Relaxed surfaces of LuRuO4 (P21/c)

Miller indices refer to the conventional cell with roughly a = 5.8 Å, b = 4.8 Å, c = 5.6 Å, beta = 109.5°. A slab's termination, or an adsorbate's site, needn't be the most stable one. Unless it was free, the lattice is the bulk crystal's, which may come from another functional.

A (11-1) slab (16 Lu, 64 O and 16 Ru atoms), relaxed in r2SCAN:
96
Lattice="7.4027 0 0 -1.9198 11.7183 0 0 0 28.0195" pbc="T T F"
O 5.166 3.076 7.604
O 0.505 8.935 7.604
O 5.922 5.78 7.714
O 1.26 11.64 7.714
O 6.046 0.331 8.73
O 1.385 6.191 8.73
Lu 4.21 1.493 8.785
Ru 5.566 4.367 8.821
Lu -0.451 7.352 8.785
Ru 0.904 10.227 8.821
O 2.331 2.575 8.878
O 0.063 3.69 8.918
O 3.671 5.099 8.909
O 5.072 8.434 8.878
O 2.804 9.549 8.918
O -0.99 10.958 8.909
Lu 0.468 1.458 9.074
Lu 3.21 7.318 9.073
Ru 1.875 4.405 9.159
Ru 4.617 10.264 9.159
O 5.053 2.951 10.147
O 0.392 8.81 10.147
O 6.134 5.793 10.331
O 1.473 11.652 10.331
O 1.942 4.452 11.014
O 4.684 10.311 11.014
O 0.278 1.407 11.109
O 3.019 7.266 11.109
Ru 3.462 0.034 12.208
O 5.307 0.727 12.245
O 2.929 1.865 12.175
Lu 4.812 2.946 12.209
Ru 6.203 5.893 12.208
O 0.646 6.586 12.245
O 5.671 7.724 12.175
Lu 0.151 8.805 12.209
Ru 7.158 0.027 12.408
O 4.34 5.161 12.405
Ru 2.497 5.886 12.408
O -0.321 11.02 12.405
Lu 1.082 2.903 12.509
O 6.673 4.047 12.478
Lu 3.824 8.762 12.509
O 2.012 9.907 12.478
O 1.989 4.539 13.607
O 4.73 10.398 13.607
O 0.217 1.314 13.725
O 2.959 7.174 13.725
O 3.562 0.166 14.295
O 6.304 6.025 14.295
O 4.532 2.801 14.413
O -0.129 8.66 14.413
O -0.152 3.292 15.542
Lu 5.439 4.436 15.51
O 2.59 9.151 15.542
Lu 0.778 10.296 15.51
Ru 4.024 1.454 15.611
O 2.181 2.178 15.614
Ru -0.637 7.313 15.611
O 4.923 8.038 15.614
O 5.875 0.754 15.774
Ru 0.318 1.447 15.812
Lu 1.709 4.394 15.811
O 3.592 5.475 15.845
O 1.214 6.613 15.774
Ru 3.06 7.306 15.811
Lu 4.45 10.253 15.811
O -1.069 11.334 15.845
O 3.502 0.074 16.91
O 6.244 5.933 16.91
O 4.579 2.888 17.005
O -0.082 8.747 17.005
O 0.387 1.547 17.689
O 3.129 7.406 17.689
O 1.468 4.388 17.873
O 4.21 10.248 17.873
Lu 3.311 0.022 18.946
Ru 4.646 2.935 18.861
Lu 6.053 5.881 18.946
Ru -0.015 8.794 18.861
O 2.85 2.241 19.111
O 6.458 3.65 19.102
O 4.19 4.765 19.142
O 5.591 8.1 19.111
O 1.797 9.509 19.102
O -0.471 10.624 19.142
Ru 0.956 2.972 19.198
Lu 2.311 5.847 19.235
Ru 3.697 8.831 19.198
Lu 5.053 11.706 19.235
O 5.136 1.149 19.29
O 0.475 7.008 19.29
O 0.599 1.559 20.305
O 3.341 7.418 20.305
O 1.355 4.263 20.415
O 4.096 10.123 20.415

A (10-1) slab (12 Lu, 48 O and 12 Ru atoms), relaxed in r2SCAN:
72
Lattice="4.8192 0 0 0 12.9375 0 0 0 28.8265" pbc="T T F"
O 4.217 1.885 7.544
O 4.217 8.354 7.544
O 3.936 4.643 7.675
O 3.936 11.112 7.675
Lu 4.749 0.044 8.562
Ru 4.666 3.28 8.639
Lu 4.749 6.513 8.562
Ru 4.666 9.749 8.639
O 0.936 4.778 9.387
O 0.936 11.247 9.387
O 1.054 1.788 9.504
O 1.054 8.256 9.504
O 3.2 0.223 9.91
O 3.2 6.692 9.91
O 3.463 3.143 10.074
O 3.463 9.612 10.074
Ru 2.355 1.664 10.904
Lu 2.343 4.952 10.94
Ru 2.355 8.133 10.905
Lu 2.343 11.421 10.94
O 1.368 0.259 11.825
O 1.368 6.728 11.825
O 1.606 3.118 11.854
O 1.606 9.587 11.854
O 4.058 5.124 12.259
O 4.058 11.593 12.259
O 3.766 1.518 12.358
O 3.766 7.987 12.358
Lu 4.786 3.327 13.242
Lu 4.786 9.796 13.242
Ru 4.774 0.11 13.258
Ru 4.774 6.579 13.258
O 1.008 5.135 14.148
O 1.008 11.603 14.148
O 0.74 1.555 14.23
O 0.74 8.024 14.23
O 3.15 3.539 14.597
O 3.15 10.008 14.597
O 3.418 6.429 14.678
O 3.418 12.897 14.678
Lu 2.376 1.768 15.585
Ru 2.365 4.984 15.568
Lu 2.376 8.236 15.585
Ru 2.365 11.453 15.568
O 1.356 3.576 16.469
O 1.356 10.045 16.469
O 1.648 6.439 16.567
O 1.648 12.908 16.567
O 4.016 1.976 16.973
O 3.778 4.835 17.002
O 4.016 8.445 16.973
O 3.778 11.304 17.002
Lu 4.752 0.142 17.887
Ru 4.764 3.43 17.922
Lu 4.752 6.611 17.887
Ru 4.764 9.899 17.922
O 1.054 1.951 18.753
O 1.054 8.42 18.753
O 0.79 4.872 18.917
O 0.79 11.34 18.917
O 3.464 3.307 19.323
O 3.464 9.776 19.323
O 3.346 0.316 19.439
O 3.346 6.785 19.439
Ru 2.256 1.814 20.187
Ru 2.256 8.283 20.187
Lu 2.339 5.051 20.265
Lu 2.339 11.519 20.265
O 1.526 0.451 21.152
O 1.526 6.92 21.152
O 1.808 3.21 21.282
O 1.808 9.678 21.282

A (010) slab (12 Lu, 48 O and 12 Ru atoms), relaxed in r2SCAN:
72
Lattice="5.6191 0 0 1.604 10.7334 0 0 0 29.3537" pbc="T T F"
O 4.428 1.139 7.718
O 6.103 3.37 7.675
O 2.42 6.506 7.719
O 4.095 8.737 7.675
Ru 4.779 2.65 8.695
Lu 0.844 5.316 8.658
Ru 2.771 8.016 8.695
Lu 4.455 10.683 8.658
O 4.579 4.518 9.341
O 2.571 9.885 9.341
O 2.977 2.019 9.625
O 6.589 7.386 9.625
O 5.834 1.98 10.088
O 3.827 7.347 10.088
O 1.804 4.451 10.273
O 5.416 9.817 10.273
Ru 1.85 2.655 11.04
Ru 5.462 8.022 11.041
Lu 3.652 5.283 11.09
Lu 1.645 10.65 11.09
O 1.808 0.942 11.839
O 5.419 6.309 11.839
O 3.37 3.319 12.059
O 1.363 8.686 12.059
O 0.557 3.36 12.455
O 4.169 8.727 12.455
O 4.628 0.92 12.708
O 2.62 6.287 12.708
Ru 4.665 2.661 13.474
Lu 0.815 5.354 13.481
Ru 2.657 8.028 13.474
Lu 4.427 10.721 13.481
O 4.616 4.421 14.219
O 2.609 9.787 14.219
O 3.087 1.992 14.505
O 6.699 7.358 14.505
O 5.897 1.992 14.849
O 3.889 7.358 14.849
O 1.807 4.421 15.135
O 5.418 9.787 15.135
Ru 1.855 2.661 15.88
Lu 3.625 5.354 15.872
Ru 5.467 8.028 15.88
Lu 1.617 10.721 15.872
O 1.818 0.92 16.646
O 5.43 6.287 16.646
O 3.367 3.36 16.899
O 1.359 8.727 16.899
O 0.561 3.319 17.295
O 4.173 8.686 17.295
O 4.617 0.942 17.514
O 2.61 6.309 17.515
Ru 4.66 2.655 18.313
Lu 0.843 5.283 18.264
Ru 2.652 8.022 18.313
Lu 4.454 10.65 18.264
O 4.614 4.451 19.081
O 2.606 9.817 19.081
O 3.025 1.98 19.266
O 6.636 7.347 19.266
O 5.787 2.019 19.728
O 3.779 7.386 19.728
O 1.769 4.518 20.013
O 5.381 9.885 20.013
Ru 1.969 2.65 20.659
Lu 3.653 5.316 20.696
Ru 5.581 8.016 20.659
Lu 1.646 10.682 20.696
O 1.618 1.139 21.635
O 5.23 6.506 21.635
O 3.293 3.37 21.679
O 6.905 8.737 21.679
